Relaxed structures: R-3m RbTbS2(0001) on R-3m NaHoS2(0001)

2 cells of RbTbS2(0001) on 2 of NaHoS2(0001), with [11-20] along [11-20]; the film is strained by −3.2% and −3.2% in the plane and +2.1% along its normal. The learned potential PET-MAD placed the film on the substrate, for up to three pairs of terminations. DFT then relaxed up to 6 Å on each side of the interface, with the rest of the substrate held and the rest of the film rigid, and the same atoms of each slab alone.

The interface (6 Ho, 6 Na, 6 Rb, 24 S and 6 Tb atoms), relaxed in r2SCAN+rVV10:
48
Lattice="-1.9662 3.4056 0 -5.8987 -3.4056 0 0 0 56" pbc="T T F"
Na -3.961 -0.016 6.782
S -1.977 -1.142 8.139
S -5.894 -1.13 8.196
Ho -3.954 -2.283 9.723
Ho -1.949 1.143 9.664
S -3.913 0.013 11.213
S -0.021 -0.011 11.216
Na -5.899 -1.135 12.994
Na -1.966 -1.135 12.994
S -3.932 -2.27 14.763
S -1.966 1.135 14.763
Ho -3.932 0 16.269
Ho 0 0 16.269
S -5.899 -1.135 17.775
S -1.966 -1.135 17.775
Na -3.932 -2.27 19.544
Na -1.966 1.135 19.544
S -5.873 -3.391 21.348
S -3.95 -0.01 21.31
Ho -3.933 2.269 22.799
Ho -5.888 -1.13 22.868
S -2.008 1.11 24.289
S -3.879 -2.24 24.387
Na -3.959 -0.008 26.469
Rb -1.988 3.391 26.46
S -4.028 2.215 28.532
S -5.898 -1.136 28.628
Tb -2.019 1.103 30.079
Tb -5.94 1.11 30.15
S -2.035 3.365 31.628
S -3.956 -0.015 31.664
Rb -5.94 -1.165 33.998
Rb -3.974 2.241 33.998
S -5.941 1.105 36.356
S -2.008 1.105 36.356
Tb -3.974 -0.029 37.885
Tb -2.008 3.377 37.885
S -5.94 -1.164 39.416
S -3.974 2.242 39.416
Rb -5.94 1.106 41.769
Rb -2.008 1.106 41.769
S -3.967 -0.024 44.103
S -2.019 3.37 44.107
Tb -5.929 -1.158 45.625
Tb -3.99 2.23 45.644
S -5.937 1.11 47.143
S -2.01 1.105 47.15
Rb -1.996 3.38 49.23

The strained slab of R-3m RbTbS2(0001) alone (6 Rb, 12 S and 6 Tb atoms), relaxed in r2SCAN+rVV10:
24
Lattice="-1.9662 3.4056 0 -5.8987 -3.4056 0 0 0 35.84" pbc="T T F"
Rb -2.013 3.369 6.602
S -5.928 -1.162 8.621
S -3.974 2.237 8.627
Tb -5.918 1.114 10.151
Tb -2.017 1.096 10.167
S -3.977 -0.035 11.693
S -1.994 3.381 11.689
Rb -5.933 -1.165 14.036
Rb -3.967 2.241 14.036
S -5.933 1.104 16.393
S -2.001 1.104 16.393
Tb -3.966 -0.029 17.923
Tb -2 3.377 17.923
S -5.933 -1.164 19.453
S -3.966 2.241 19.453
Rb -5.933 1.106 21.807
Rb -2.001 1.106 21.807
S -3.959 -0.025 24.141
S -2.012 3.37 24.145
Tb -5.922 -1.158 25.663
Tb -3.982 2.23 25.682
S -5.929 1.11 27.181
S -2.003 1.105 27.188
Rb -1.988 3.38 29.267
